Relaxed structures: R-3c Ni3C(11-23) on I4/mcm Ta2Ni(211)

1 cell of Ni3C(11-23) on 1 of Ta2Ni(211), with [01-1-1] along [1-1-1]; the film is strained by +4.4% and −3.4% in the plane and −0.2% along its normal. The learned potential PET-MAD placed the film on the substrate, for up to three pairs of terminations. DFT then relaxed up to 6 Å on each side of the interface, with the rest of the substrate held and the rest of the film rigid, and the same atoms of each slab alone.

The interface (12 C, 46 Ni and 20 Ta atoms), relaxed in r2SCAN+rVV10:
78
Lattice="4.9849 0 0 -1.473 7.6941 0 0 0 38.4" pbc="T T F"
Ni 0.379 3.027 7.619
Ni 4.176 1.19 8.579
Ta 1.608 4.68 8.988
Ta 1.678 1.68 9.253
Ta -1.065 6.703 9.259
Ta 4.011 3.592 9.621
Ni 1.419 7.125 9.647
Ni 0.296 5.39 10.966
Ta 4.204 1.193 11.173
Ta 1.626 3.16 11.526
Ta 2.769 5.834 11.613
Ta 1.651 0.107 11.922
Ni 4.111 3.633 12.166
Ni 2.927 1.881 13.339
Ta 0.392 5.411 13.557
Ta 2.762 7.381 13.892
Ta 0.43 2.306 13.997
Ta 2.818 4.297 14.325
Ni 1.75 0.135 14.545
Ni -0.89 6.081 15.739
Ta 3.027 1.918 15.968
Ta 0.46 3.897 16.245
Ta 1.59 6.564 16.413
Ta 0.471 0.812 16.742
Ni 2.894 4.353 16.932
Ni 1.758 2.573 18.205
Ta -0.816 6.145 18.317
Ta 4.272 3.02 18.593
Ta 3.073 0.33 18.728
Ta 1.653 4.981 19.193
Ni 0.602 0.812 19.436
C 2.609 3.073 19.995
Ni 0.869 2.964 20.602
Ni 0.35 6.591 20.608
Ni 2.894 6.86 20.628
Ni 3.811 4.484 20.655
Ni 3.729 1.75 20.766
C 0.451 4.784 21.455
Ni 2.866 0.174 22.378
Ni 0.461 0.845 22.401
Ni 2.402 2.803 22.436
Ni 1.944 5.296 22.371
C 2.973 6.931 22.524
Ni -0.096 3.413 22.713
Ni -0.517 5.905 22.773
C 1.981 1.35 23.469
Ni 3.656 1.73 24.344
Ni 3.114 4.306 24.328
Ni 2.649 6.885 24.366
C -0.328 3.347 24.543
Ni 0.163 7.581 24.638
Ni 0.68 4.986 24.708
Ni 1.225 2.414 24.758
C 2.318 5.446 25.527
Ni 4.824 0.744 26.286
Ni -1.035 5.892 26.325
Ni -0.573 3.311 26.368
C -0.065 7.521 26.529
Ni 2.388 1.445 26.695
Ni 1.955 4.007 26.661
Ni 1.505 6.596 26.727
C 4.059 1.849 27.523
Ni 0.16 4.939 28.244
Ni 0.69 2.377 28.42
Ni -0.413 7.464 28.358
C 1.701 4.006 28.517
Ni 3.264 3.06 28.633
Ni 3.555 0.458 28.68
Ni 2.701 5.598 28.673
C -0.704 5.978 29.584
Ni 0.941 6.419 30.279
Ni 1.853 3.941 30.389
Ni 1.519 1.319 30.491
Ni -0.628 4.353 30.538
C 3.143 0.345 30.565
Ni 3.354 7.233 30.57
Ni 3.953 1.97 30.71
C 0.493 2.875 30.834

The slab of I4/mcm Ta2Ni(211) alone (10 Ni and 20 Ta atoms), relaxed in r2SCAN+rVV10:
30
Lattice="4.9849 0 0 -1.473 7.6941 0 0 0 25.6" pbc="T T F"
Ni 0.379 3.027 7.181
Ni 4.176 1.19 8.141
Ta 1.608 4.68 8.549
Ta 1.678 1.68 8.814
Ta -1.065 6.703 8.821
Ta 4.011 3.592 9.183
Ni 1.419 7.125 9.208
Ni 0.296 5.39 10.528
Ta 4.204 1.193 10.735
Ta 1.626 3.16 11.087
Ta 2.769 5.834 11.174
Ta 1.651 0.107 11.484
Ni 4.111 3.633 11.728
Ni 2.927 1.881 12.9
Ta 0.392 5.411 13.118
Ta 2.781 7.389 13.448
Ta 0.439 2.301 13.571
Ta 2.828 4.304 13.884
Ni 1.754 0.149 14.114
Ni -0.892 6.108 15.294
Ta 3.049 1.938 15.527
Ta 0.471 3.907 15.814
Ta 1.6 6.585 15.95
Ta 0.488 0.842 16.394
Ni 2.966 4.356 16.505
Ni 1.785 2.678 17.792
Ta -0.739 6.141 17.859
Ta 2.879 0.458 18.144
Ta 4.319 3.049 18.182
Ta 1.654 5.169 18.475

The strained slab of R-3c Ni3C(11-23) alone (12 C and 36 Ni atoms), relaxed in r2SCAN+rVV10:
48
Lattice="4.9849 0 0 -1.473 7.6941 0 0 0 24" pbc="T T F"
C 2.614 2.636 6.824
Ni 0.992 3.517 6.83
Ni 1.561 1.128 6.874
Ni 0.564 6.394 6.88
Ni 4.169 1.8 7.101
Ni 3.471 4.299 7.139
Ni 3.117 7.06 7.1
C 0.172 4.862 7.748
Ni 2.762 0.131 8.704
Ni 1.815 5.239 8.709
Ni 2.315 2.69 8.757
C 2.831 6.85 8.853
Ni -0.139 3.389 9.044
Ni 0.317 0.818 9.054
Ni -0.612 5.899 9.099
C 1.947 1.267 9.9
Ni 3.585 1.707 10.728
Ni 3.031 4.268 10.655
Ni 2.547 6.828 10.711
C -0.4 3.329 10.877
Ni 0.601 4.949 11.041
Ni 0.107 7.498 11.026
Ni 1.149 2.386 11.118
C 2.237 5.394 11.883
Ni 4.744 0.692 12.642
Ni 4.331 3.26 12.724
Ni -1.116 5.84 12.681
C -0.145 7.47 12.885
Ni 1.874 3.955 13.017
Ni 2.308 1.394 13.051
Ni 1.424 6.545 13.082
C 3.978 1.797 13.879
Ni 0.079 4.887 14.6
Ni -0.493 7.413 14.714
Ni 0.609 2.325 14.776
C 1.62 3.955 14.873
Ni 3.474 0.406 15.036
Ni 3.184 3.009 14.988
Ni 2.621 5.546 15.029
C -0.784 5.927 15.94
Ni 0.86 6.368 16.635
Ni 1.772 3.89 16.745
Ni 1.439 1.268 16.847
C 3.062 0.294 16.921
Ni -0.709 4.301 16.894
Ni 3.273 7.182 16.925
Ni 3.873 1.918 17.066
C 0.413 2.824 17.19

The interface (12 C, 46 Ni and 20 Ta atoms), relaxed in r2SCAN+rVV10:
78
Lattice="4.9849 0 0 -1.473 7.6941 0 0 0 38.4" pbc="T T F"
Ni 0.379 3.027 7.667
Ni 4.176 1.19 8.627
Ta 1.608 4.68 9.036
Ta 1.678 1.68 9.301
Ta -1.065 6.703 9.308
Ta 4.011 3.592 9.67
Ni 1.419 7.125 9.695
Ni 0.296 5.39 11.014
Ta 4.204 1.193 11.222
Ta 1.626 3.16 11.574
Ta 2.769 5.834 11.661
Ta 1.651 0.107 11.97
Ni 4.111 3.633 12.215
Ni 2.927 1.881 13.387
Ta 0.392 5.411 13.605
Ta 2.785 7.388 13.937
Ta 0.44 2.336 14.05
Ta 2.83 4.316 14.372
Ni 1.781 0.118 14.569
Ni -0.886 6.08 15.814
Ta 3.025 1.946 16.017
Ta 0.49 3.902 16.346
Ta 1.602 6.573 16.476
Ta 0.472 0.833 16.651
Ni 2.974 4.323 17.011
Ni 1.726 2.467 18.347
Ta -0.784 6.287 18.445
Ta 4.284 2.9 18.737
C 0.392 0.862 18.768
Ta 3.158 0.294 18.877
Ta 1.753 5.036 18.999
C 2.576 2.491 20.136
Ni 1.216 0.923 20.469
Ni 0.941 3.355 20.683
Ni 0.342 6.139 20.733
Ni 2.869 6.666 20.821
Ni 3.512 4.166 20.873
Ni 3.876 1.569 21.071
C 0.11 4.601 21.815
Ni 1.177 7.639 22.491
Ni 2.163 2.437 22.566
Ni 1.748 5.015 22.586
C 2.708 6.656 22.703
Ni 0.211 0.558 22.852
Ni -0.301 3.119 22.891
Ni -0.739 5.707 23.01
C 1.818 1.052 23.714
Ni 2.891 4.006 24.521
Ni 3.465 1.46 24.552
Ni 2.426 6.605 24.562
C -0.531 3.08 24.732
Ni 0.472 4.699 24.901
Ni 0.017 7.281 24.872
Ni 1.022 2.147 24.958
C 2.118 5.163 25.731
Ni 4.638 0.471 26.484
Ni 3.746 5.61 26.543
Ni 4.182 3.058 26.566
C -0.26 7.232 26.727
Ni 2.198 1.159 26.877
Ni 1.751 3.728 26.881
Ni 1.307 6.302 26.937
C 3.839 1.596 27.701
Ni 0.491 2.053 28.517
Ni -0.065 4.647 28.476
Ni -0.551 7.167 28.55
C 1.478 3.705 28.746
Ni 3.461 0.168 28.841
Ni 3.027 2.739 28.901
Ni 2.493 5.309 28.89
C -0.848 5.688 29.82
Ni 1.637 1.063 30.471
Ni 1.184 3.514 30.503
Ni 0.831 6.247 30.459
Ni 4.246 1.725 30.706
Ni 3.761 4.172 30.73
C 3.193 0.213 30.752
Ni 3.325 7.009 30.791

The strained slab of R-3c Ni3C(11-23) alone (12 C and 36 Ni atoms), relaxed in r2SCAN+rVV10:
48
Lattice="4.9849 0 0 -1.473 7.6941 0 0 0 24" pbc="T T F"
C 0.302 0.013 6.778
Ni 1.825 0.945 6.881
Ni 4.317 1.591 7.113
C 2.677 2.523 7.059
Ni 1.002 3.354 7.061
Ni -0.058 6.256 7.135
Ni 2.481 6.612 7.237
Ni 3.418 4.134 7.378
C 0.084 4.616 8.034
Ni 2.245 2.438 8.951
Ni 1.648 4.983 8.975
Ni 1.086 7.543 8.984
C 2.642 6.591 9.111
Ni 0.127 0.541 9.207
Ni -0.231 3.115 9.265
Ni -0.803 5.644 9.374
C 1.753 1.04 10.1
Ni 3.419 1.462 10.942
Ni 2.858 4.002 10.896
Ni 2.389 6.584 10.968
C -0.565 3.078 11.096
Ni 0.983 2.138 11.341
Ni 0.425 4.698 11.291
Ni -0.059 7.273 11.259
C 2.072 5.141 12.118
Ni 4.591 0.449 12.871
Ni 3.699 5.588 12.929
Ni 4.135 3.036 12.953
C -0.307 7.21 13.114
Ni 2.152 1.137 13.264
Ni 1.704 3.706 13.268
Ni 1.26 6.28 13.323
C 3.792 1.574 14.088
Ni 0.444 2.031 14.904
Ni -0.111 4.625 14.863
Ni -0.597 7.145 14.937
C 1.432 3.683 15.133
Ni 3.415 0.146 15.228
Ni 2.981 2.717 15.288
Ni 2.447 5.287 15.277
C -0.894 5.666 16.207
Ni 0.785 6.225 16.846
Ni 1.591 1.041 16.857
Ni 1.138 3.492 16.89
C 3.147 0.191 17.139
Ni 4.2 1.703 17.092
Ni 3.714 4.15 17.117
Ni 3.278 6.988 17.178

The interface (12 C, 46 Ni and 20 Ta atoms), relaxed in r2SCAN+rVV10:
78
Lattice="4.9849 0 0 -1.473 7.6941 0 0 0 35.84" pbc="T T F"
Ni 4.176 1.242 6.697
Ta 1.634 4.657 7.071
Ta -1.074 6.683 7.344
Ta 1.633 1.677 7.401
Ta 4.059 3.6 7.724
Ni 1.404 7.12 7.73
Ni 0.31 5.392 9.061
Ta 4.189 1.193 9.239
Ta 1.63 3.164 9.613
Ta 2.776 5.835 9.685
Ta 1.643 0.111 10.008
Ni 4.114 3.628 10.246
Ni 2.935 1.878 11.433
Ta 0.392 5.411 11.639
Ta 2.775 7.385 11.964
Ta 0.434 2.331 12.075
Ta 2.83 4.315 12.396
Ni 1.748 0.141 12.618
Ni -0.884 6.096 13.839
Ta 3.014 1.931 14.044
Ta 0.448 3.892 14.358
Ta 1.59 6.563 14.455
Ta 0.464 0.821 14.815
Ni 2.943 4.34 14.974
Ni 1.76 2.576 16.287
Ta -0.777 6.154 16.491
Ta 3.071 0.364 16.764
Ta 4.253 3.113 16.854
Ta 1.725 5.032 17.005
Ni 0.457 0.829 17.411
Ni 1.219 2.605 18.77
Ni 2.864 6.781 18.825
Ni 0.418 7.282 18.835
Ni 0.27 4.912 18.871
C -0.557 3.243 18.997
Ni 3.542 1.579 19.05
Ni 2.903 4.305 19.121
C 1.879 1.201 19.841
Ni 0.28 0.783 20.692
Ni -0.203 3.283 20.817
Ni -0.68 5.95 20.778
C 2.752 6.878 20.782
Ni 2.244 2.661 21.041
Ni 1.747 5.278 20.997
Ni 2.718 0.136 21.126
C 0.142 4.777 21.91
Ni 4.032 1.763 22.673
Ni 3.468 4.338 22.712
Ni 3.015 6.906 22.701
C 2.484 2.709 22.886
Ni 0.5 6.232 23.038
Ni 1.474 1.091 23.053
Ni 0.933 3.649 23.114
C 4.822 0.629 23.889
Ni 2.316 5.331 24.649
Ni 3.19 0.183 24.688
Ni 2.728 2.764 24.731
C 0.747 6.248 24.892
Ni 0.2 2.069 25.024
Ni -0.233 4.63 25.058
Ni -0.823 7.173 25.089
C 3.081 4.226 25.886
Ni 1.995 1.136 26.607
Ni 1.095 6.305 26.721
Ni 1.466 3.699 26.782
C 0.454 2.069 26.879
Ni 4.439 0.477 27.035
Ni 3.876 3.015 26.995
Ni 3.585 5.617 27.043
C 2.859 0.097 27.947
Ni -0.258 7.35 28.642
Ni 0.302 2.134 28.752
Ni 2.783 1.722 28.9
Ni 0.636 4.756 28.854
C -0.988 5.73 28.927
Ni 2.313 6.536 28.932
Ni 3.187 4.106 29.073
C 1.662 3.2 29.197

The slab of I4/mcm Ta2Ni(211) alone (10 Ni and 20 Ta atoms), relaxed in r2SCAN+rVV10:
30
Lattice="4.9849 0 0 -1.473 7.6941 0 0 0 24" pbc="T T F"
Ni 4.176 1.242 6.679
Ta 1.634 4.657 7.052
Ta -1.074 6.683 7.325
Ta 1.633 1.677 7.383
Ta 4.059 3.6 7.705
Ni 1.404 7.12 7.711
Ni 0.31 5.392 9.043
Ta 4.189 1.193 9.22
Ta 1.63 3.164 9.595
Ta 2.776 5.835 9.666
Ta 1.643 0.111 9.99
Ni 4.114 3.628 10.227
Ni 2.935 1.878 11.414
Ta 0.392 5.411 11.62
Ta 2.775 7.385 11.946
Ta 0.434 2.331 12.056
Ta 2.835 4.31 12.384
Ni 1.747 0.147 12.605
Ni -0.896 6.101 13.795
Ta 3.032 1.932 14.031
Ta 0.447 3.891 14.337
Ta 1.588 6.579 14.444
Ta 0.488 0.842 14.813
Ni 2.929 4.346 14.993
Ni 1.805 2.621 16.354
Ta -0.813 6.131 16.377
Ta 3.029 0.372 16.748
Ta 4.29 3.045 16.736
Ta 1.617 5.127 16.977
Ni 0.51 0.84 17.324
